Relaxed point defects in Zr2TiN (Immm)

Each is one defect in a periodic cell, named by the atoms that it adds and removes. Nearby atoms may have rearranged, and its site needn't be the most stable one. Unless it was free, the lattice is the bulk crystal's, which may come from another functional.

Co in place of one Zr atom (CoN15Ti15Zr29, net moment 2.3 μB), relaxed in r2SCAN:
60
Lattice="0 0 -9.9653 -8.3156 -6.1255 4.9826 -8.3156 6.1255 -4.9826" pbc="T T T"
Zr -11.636 2.041 -11.481
Zr -8.316 1.981 -11.482
Zr -4.995 2.041 -11.481
Ti -9.91 4.112 -10.071
Ti -6.722 4.112 -10.071
N -9.977 2.052 -9.953
N -6.654 2.052 -9.953
Ti -13.282 0 -9.941
Ti -9.983 0 -9.912
Ti -6.648 0 -9.912
Ti -3.35 0 -9.941
Ti 0 0 -9.89
N -13.309 2.043 -9.942
N -3.322 2.043 -9.942
Zr -11.636 2.086 -8.433
Zr -8.316 2.105 -8.433
Zr -4.995 2.086 -8.433
Co 0 0 -6.678
Zr -9.972 -4.129 -6.476
Zr -6.659 -4.129 -6.476
Zr -13.312 0 -6.51
Zr -9.979 0 -6.516
Zr -6.652 0 -6.516
Zr -3.319 0 -6.51
Zr -9.972 4.129 -6.476
Zr -6.659 4.129 -6.476
Ti -8.316 -2.053 -4.985
Ti -11.627 -2.042 -4.99
Ti -5.004 -2.042 -4.99
N -14.989 0 -5.02
N -11.644 0 -4.985
N -8.316 0 -5.004
N -4.987 0 -4.985
N -1.642 0 -5.02
Ti -11.627 2.042 -4.99
Ti -5.004 2.042 -4.99
Ti -8.316 2.053 -4.985
N -8.316 -4.099 -4.935
N -8.316 4.099 -4.935
Zr -13.305 0 -3.466
Zr -9.97 0 -3.469
Zr -6.661 0 -3.469
Zr -3.326 0 -3.466
Zr 0 0 -3.523
Zr -9.972 -4.11 -3.416
Zr -6.66 -4.11 -3.416
Zr -9.972 4.11 -3.416
Zr -6.66 4.11 -3.416
Zr -11.636 -2.041 -1.516
Zr -8.316 -1.981 -1.517
Zr -4.995 -2.041 -1.516
Ti -9.91 -4.112 -0.106
Ti -6.722 -4.112 -0.106
N -9.977 -2.052 0.012
N -6.654 -2.052 0.012
N -13.309 -2.043 0.024
N -3.322 -2.043 0.024
Zr -11.636 -2.086 1.532
Zr -8.316 -2.105 1.532
Zr -4.995 -2.086 1.532

Co in place of one Ti atom (CoN15Ti14Zr30, net moment 1.1 μB), relaxed in r2SCAN:
60
Lattice="0 0 -9.9653 -8.3156 -6.1255 4.9826 -8.3156 6.1255 -4.9826" pbc="T T T"
Zr -11.637 2.065 -11.485
Zr -8.311 2.068 -11.496
Zr -4.985 2.065 -11.485
Ti -13.235 0.002 -9.964
Ti -9.961 0.002 -9.964
Ti -6.662 0.002 -9.964
Ti -3.388 0.002 -9.964
N -13.309 2.039 -9.964
N -9.968 2.048 -9.964
N -6.655 2.048 -9.964
N -3.314 2.039 -9.964
Ti -9.977 4.091 -9.964
Ti -6.646 4.091 -9.964
Zr -11.637 2.065 -8.442
Zr -8.311 2.067 -8.431
Zr -4.985 2.065 -8.442
Zr -9.961 -4.16 -6.498
Zr -6.662 -4.16 -6.498
Zr -13.289 0.002 -6.499
Zr -9.958 0.002 -6.508
Zr -6.664 0.002 -6.508
Zr -3.334 0.002 -6.499
Zr -9.961 4.165 -6.498
Zr -6.662 4.165 -6.498
Co -8.311 -6.123 -4.981
N -8.311 -4.159 -4.981
Ti -8.311 -2.071 -4.981
Ti -11.608 -2.047 -4.981
Ti -5.014 -2.047 -4.981
N -14.951 0.002 -4.981
N -11.618 0.002 -4.981
N -8.311 0.003 -4.981
N -5.005 0.002 -4.981
N -1.672 0.002 -4.981
Ti -11.608 2.051 -4.981
Ti -8.311 2.076 -4.981
Ti -5.014 2.051 -4.981
N -8.311 4.163 -4.981
Zr -9.961 -4.16 -3.465
Zr -6.662 -4.16 -3.465
Zr -13.289 0.002 -3.463
Zr -9.958 0.002 -3.454
Zr -6.664 0.002 -3.454
Zr -3.334 0.002 -3.463
Zr -9.961 4.165 -3.465
Zr -6.662 4.165 -3.465
Zr -8.311 -6.123 -1.509
Zr -11.637 -2.06 -1.52
Zr -8.311 -2.063 -1.531
Zr -4.986 -2.06 -1.52
Ti -9.977 -4.087 0.001
Ti -6.646 -4.087 0.001
N -13.309 -2.034 0.001
N -9.968 -2.043 0.002
N -6.654 -2.043 0.001
N -3.314 -2.034 0.001
Zr -8.311 -6.123 1.512
Zr -11.637 -2.06 1.523
Zr -8.311 -2.063 1.534
Zr -4.986 -2.06 1.523

Co in place of one N atom (CoN14Ti15Zr30), relaxed in r2SCAN:
60
Lattice="0 0 -9.9653 -8.3156 -6.1255 4.9826 -8.3156 6.1255 -4.9826" pbc="T T T"
Zr -8.321 2.03 -11.485
Zr -4.984 2.03 -11.485
Zr -11.656 2.054 -11.482
N -13.317 2.045 -9.965
N -9.982 2.034 -9.965
N -6.652 1.988 -9.965
N -3.323 2.034 -9.965
Ti -6.652 4.015 -9.965
Ti -10.035 4.077 -9.965
Zr -8.321 2.03 -8.445
Zr -4.984 2.03 -8.445
Zr -11.656 2.054 -8.449
Zr -13.089 0 -6.586
Zr -0.216 0 -6.586
Zr -9.965 -4.071 -6.499
Zr -6.652 -4.115 -6.527
Zr -9.928 0 -6.512
Zr -6.652 0 -6.508
Zr -3.377 0 -6.512
Zr -9.965 4.071 -6.499
Zr -6.652 4.115 -6.527
N -8.303 -4.081 -4.983
Ti -11.586 -2.048 -4.983
Ti -8.277 -2.05 -4.983
Ti -5.028 -2.05 -4.983
Co -14.968 0 -4.983
N -11.552 0 -4.983
N -8.296 0 -4.983
N -5.009 0 -4.983
N -1.752 0 -4.983
Ti -11.586 2.048 -4.983
Ti -8.277 2.05 -4.983
Ti -5.028 2.05 -4.983
N -8.303 4.081 -4.983
Zr -9.965 -4.071 -3.466
Zr -9.928 0 -3.453
Zr -6.652 0 -3.457
Zr -3.377 0 -3.453
Zr -9.965 4.071 -3.466
Zr -6.652 -4.115 -3.438
Zr -13.089 0 -3.379
Zr -0.216 0 -3.379
Zr -6.652 4.115 -3.438
Zr -11.656 -2.054 -1.517
Zr -8.321 -2.03 -1.52
Zr -4.984 -2.03 -1.52
Ti -10.035 -4.077 0
Ti -6.652 -4.015 0
N -13.317 -2.045 0
N -9.982 -2.034 0
N -6.652 -1.988 0
N -3.323 -2.034 0
Ti -16.621 0 0
Ti -13.315 0 0
Ti -9.991 0 0
Ti -6.652 0 0
Ti -3.314 0 0
Zr -11.656 -2.054 1.517
Zr -8.321 -2.03 1.52
Zr -4.984 -2.03 1.52
